Relaxed crystal structures

Ca2Bi2O5 (P21/m), relaxed in HSE06:
{"group": "P2_1/m", "cell": {"a": 7.948, "b": 5.818, "c": 7.328, "beta": 103.31}, "sites": [["Ca", "2e", 0.0914, 0.25, 0.1468], ["Ca", "2e", 0.0971, 0.25, 0.6506], ["Bi", "2e", 0.6523, 0.25, 0.0486], ["Bi", "2e", 0.658, 0.25, 0.5248], ["O", "2e", 0.5551, 0.25, 0.7604], ["O", "4f", 0.1564, 0.5027, 0.4112], ["O", "4f", 0.1616, 0.5029, 0.9183]]}

Sr2Sb2O5 (P21/m), relaxed in HSE06:
{"group": "P2_1/m", "cell": {"a": 7.432, "b": 6.069, "c": 7.652, "beta": 104.45}, "sites": [["Sr", "2e", 0.1213, 0.25, 0.1539], ["Sr", "2e", 0.1364, 0.25, 0.6588], ["Sb", "2e", 0.6369, 0.25, 0.0329], ["Sb", "2e", 0.6455, 0.25, 0.5391], ["O", "2e", 0.5549, 0.25, 0.7637], ["O", "4f", 0.1724, 0.5179, 0.412], ["O", "4f", 0.1805, 0.5181, 0.9236]]}

Ba2Sb2O5 (P21/m), relaxed in HSE06:
{"group": "P2_1/m", "cell": {"a": 7.635, "b": 6.36, "c": 8.123, "beta": 104.98}, "sites": [["Ba", "2e", 0.1361, 0.25, 0.1578], ["Ba", "2e", 0.1463, 0.25, 0.6612], ["Sb", "2e", 0.6416, 0.25, 0.025], ["Sb", "2e", 0.6483, 0.25, 0.5493], ["O", "2e", 0.5766, 0.25, 0.7696], ["O", "4f", 0.1767, 0.5262, 0.4135], ["O", "4f", 0.1835, 0.5262, 0.9242]]}

Ca2Bi2O5 (P21/m), relaxed in HSEsol:
{"group": "P2_1/m", "cell": {"a": 7.256, "b": 5.84, "c": 7.249, "beta": 103.96}, "sites": [["Ca", "2e", 0.0938, 0.25, 0.146], ["Ca", "2e", 0.1223, 0.25, 0.6558], ["Bi", "2e", 0.6198, 0.25, 0.0421], ["Bi", "2e", 0.6382, 0.25, 0.52], ["O", "2e", 0.5084, 0.25, 0.748], ["O", "4f", 0.1624, 0.5031, 0.406], ["O", "4f", 0.1784, 0.5033, 0.9262]]}

Ca2Sb2O5 (P21/m), relaxed in HSE06:
{"group": "P2_1/m", "cell": {"a": 7.617, "b": 5.749, "c": 7.279, "beta": 103.65}, "sites": [["Ca", "2e", 0.1036, 0.25, 0.15], ["Ca", "2e", 0.1089, 0.25, 0.6528], ["Sb", "2e", 0.6514, 0.25, 0.0435], ["Sb", "2e", 0.6556, 0.25, 0.5327], ["O", "2e", 0.568, 0.25, 0.7661], ["O", "4f", 0.1631, 0.5085, 0.4133], ["O", "4f", 0.1668, 0.5088, 0.9183]]}
